Relaxed structures from a DFT study of cleavage through a sheet of interstitial H in the (111) plane of Rh (Fm-3m); 4.0 H per nm² or 1 per 4 primitive cells of the plane, neutral cell, cut between atomic planes 2.19 Å apart

They can include metastable forms, forms that only their symmetry keeps from distorting, and reference structures, such as a clean host or a free molecule. Many lattices were held, and may come from another functional. Learned potentials proposed many of the starting structures, and made any amorphous part.

A slab (1 H and 28 Rh atoms), relaxed in r2SCAN with the first 4 atoms held:
29
Lattice="5.3743 0 0 2.6871 4.6543 0 0 0 25.7" pbc="T T F"
Rh 1.344 0.775 12.832
Rh 4.031 0.775 12.832
Rh 2.688 3.102 12.832
Rh 5.375 3.102 12.832
Rh 1.344 0.775 6.304
Rh 4.031 0.775 6.304
Rh 2.688 3.102 6.3
Rh 5.375 3.102 6.304
Rh 2.688 1.552 8.445
Rh 5.375 1.551 8.447
Rh 4.031 3.878 8.445
Rh 6.719 3.878 8.445
Rh 2.688 0 10.621
Rh 1.344 2.327 10.621
Rh 4.031 2.327 10.621
Rh 2.688 4.654 10.621
Rh 2.688 1.55 15.04
Rh 5.375 1.551 15.043
Rh 4.032 3.879 15.04
Rh 6.717 3.879 15.04
Rh 2.688 0 17.22
Rh 1.345 2.327 17.208
Rh 4.03 2.327 17.208
Rh 2.688 4.652 17.208
Rh 2.688 3.102 19.347
Rh 1.322 0.788 19.393
Rh 4.053 0.788 19.393
Rh 5.375 3.077 19.393
H 2.688 0 20.33

A slab (1 H and 28 Rh atoms), relaxed in r2SCAN with the first 4 atoms held:
29
Lattice="5.3743 0 0 2.6871 4.6543 0 0 0 25.7" pbc="T T F"
Rh 1.344 0.774 12.832
Rh 4.032 0.774 12.832
Rh 2.688 3.101 12.832
Rh 5.375 3.101 12.832
Rh 1.343 0.773 6.299
Rh 4.033 0.773 6.299
Rh 2.688 3.103 6.299
Rh 5.375 3.101 6.303
Rh 2.688 1.55 8.439
Rh 5.375 1.55 8.444
Rh 4.032 3.877 8.444
Rh 6.719 3.877 8.444
Rh 1.345 2.325 10.62
Rh 4.031 2.325 10.62
Rh 2.688 4.653 10.62
Rh 5.375 4.653 10.62
Rh 2.688 1.55 15.044
Rh 5.375 1.552 15.041
Rh 4.033 3.876 15.041
Rh 6.717 3.876 15.041
Rh 1.343 2.326 17.218
Rh 4.033 2.326 17.218
Rh 2.688 4.653 17.211
Rh 5.375 4.652 17.218
Rh 1.325 0.763 19.384
Rh 4.051 0.763 19.384
Rh 2.688 3.123 19.384
Rh 5.375 3.101 19.365
H 2.688 1.55 20.344

A periodic cell of the crystal with a sheet of the guest (Rh28H), relaxed in r2SCAN:
{"group": "R3m", "cell": {"a": 5.374, "c": 46.443}, "sites": [["H", "3a", 0, 0, 0.3454], ["Rh", "3a", 0, 0, 0.0256], ["Rh", "3a", 0, 0, 0.1684], ["Rh", "3a", 0, 0, 0.3084], ["Rh", "3a", 0, 0, 0.4543], ["Rh", "3a", 0, 0, 0.5968], ["Rh", "3a", 0, 0, 0.7409], ["Rh", "3a", 0, 0, 0.8824], ["Rh", "9b", 0.0004, 0.5002, 0.1684], ["Rh", "9b", 0.0005, 0.5003, 0.7404], ["Rh", "9b", 0.0018, 0.5009, 0.5963], ["Rh", "9b", 0.1668, 0.3335, 0.7878], ["Rh", "9b", 0.1668, 0.3336, 0.2158], ["Rh", "9b", 0.167, 0.334, 0.6443], ["Rh", "9b", 0.1729, 0.3458, 0.3599]]}

A periodic cell of the crystal with a sheet of the guest (Rh28H), relaxed in r2SCAN:
{"group": "R3m", "cell": {"a": 5.374, "c": 46.338}, "sites": [["H", "3a", 0, 0, 0.6684], ["Rh", "3a", 0, 0, 0.0261], ["Rh", "3a", 0, 0, 0.1685], ["Rh", "3a", 0, 0, 0.3109], ["Rh", "3a", 0, 0, 0.4544], ["Rh", "3a", 0, 0, 0.5965], ["Rh", "3a", 0, 0, 0.7405], ["Rh", "3a", 0, 0, 0.8826], ["Rh", "9b", 0, 0.5, 0.1685], ["Rh", "9b", 0, 0.5, 0.8826], ["Rh", "9b", 0.0006, 0.5003, 0.7402], ["Rh", "9b", 0.005, 0.5025, 0.0262], ["Rh", "9b", 0.1667, 0.3334, 0.7877], ["Rh", "9b", 0.1669, 0.3339, 0.9301], ["Rh", "9b", 0.1692, 0.3384, 0.6441]]}
